Relaxed structures: Fd-3m LiZn(111) on I4/mmm TaNi2(110)

1 cell of LiZn(111) on 1 of TaNi2(110), with [1-10] along [1-10]; the film is strained by +4.9% and +3.2% in the plane and −0.9% along its normal. The learned potential PET-MAD placed the film on the substrate, for up to three pairs of terminations. DFT then relaxed up to 6 Å on each side of the interface, with the rest of the substrate held and the rest of the film rigid, and the same atoms of each slab alone.

The interface (8 Li, 12 Ni, 6 Ta and 8 Zn atoms), relaxed in r2SCAN+rVV10:
34
Lattice="4.4333 0 0 -2.2167 3.9033 0 0 0 40.32" pbc="T T F"
Ta 2.215 0 7.293
Ni 0 1.278 7.357
Ni 2.216 2.622 7.358
Ta 4.426 0 9.48
Ni 2.205 1.28 9.462
Ni -0.013 2.622 9.457
Ta 2.217 0 11.685
Ni 0 1.301 11.685
Ni 2.217 2.602 11.685
Ni 2.277 1.313 13.907
Ni 0.062 2.602 13.891
Ta -2.179 3.902 13.896
Ta 2.211 0.012 16.101
Ni -0.032 1.292 16.102
Ni 2.186 2.633 16.17
Ni 0.079 2.588 18.212
Ni 2.294 1.33 18.272
Ta 0.049 0.031 18.357
Zn -0.042 3.777 20.263
Zn 2.151 2.366 20.647
Li -0.055 1.106 21.425
Li -0.079 3.743 22.741
Li 2.113 2.399 23.475
Zn -0.104 1.093 24.426
Zn -0.005 3.611 25.29
Li 2.211 2.309 26.158
Li -0.005 1.007 27.029
Zn -0.005 3.608 27.896
Zn 2.21 2.302 28.809
Li -0.006 0.99 29.488
Li -0.007 3.58 30.51
Zn 2.208 2.274 31.523
Zn -0.01 0.963 31.969
Li -0.008 3.559 33.132

The strained slab of Fd-3m LiZn(111) alone (8 Li and 8 Zn atoms), relaxed in r2SCAN+rVV10:
16
Lattice="4.4333 0 0 -2.2167 3.9033 0 0 0 26.88" pbc="T T F"
Li -0.178 3.821 6.853
Zn 2.046 2.503 7.995
Zn -0.122 1.166 8.486
Li -0.168 3.785 9.485
Li 2.012 2.487 10.479
Zn -0.227 1.188 11.169
Zn -0.149 3.741 12.137
Li 2.068 2.439 13.004
Li -0.149 1.137 13.876
Zn -0.149 3.738 14.742
Zn 2.066 2.432 15.656
Li -0.15 1.12 16.334
Li -0.15 3.71 17.356
Zn 2.065 2.403 18.369
Zn -0.153 1.092 18.815
Li -0.152 3.689 19.978
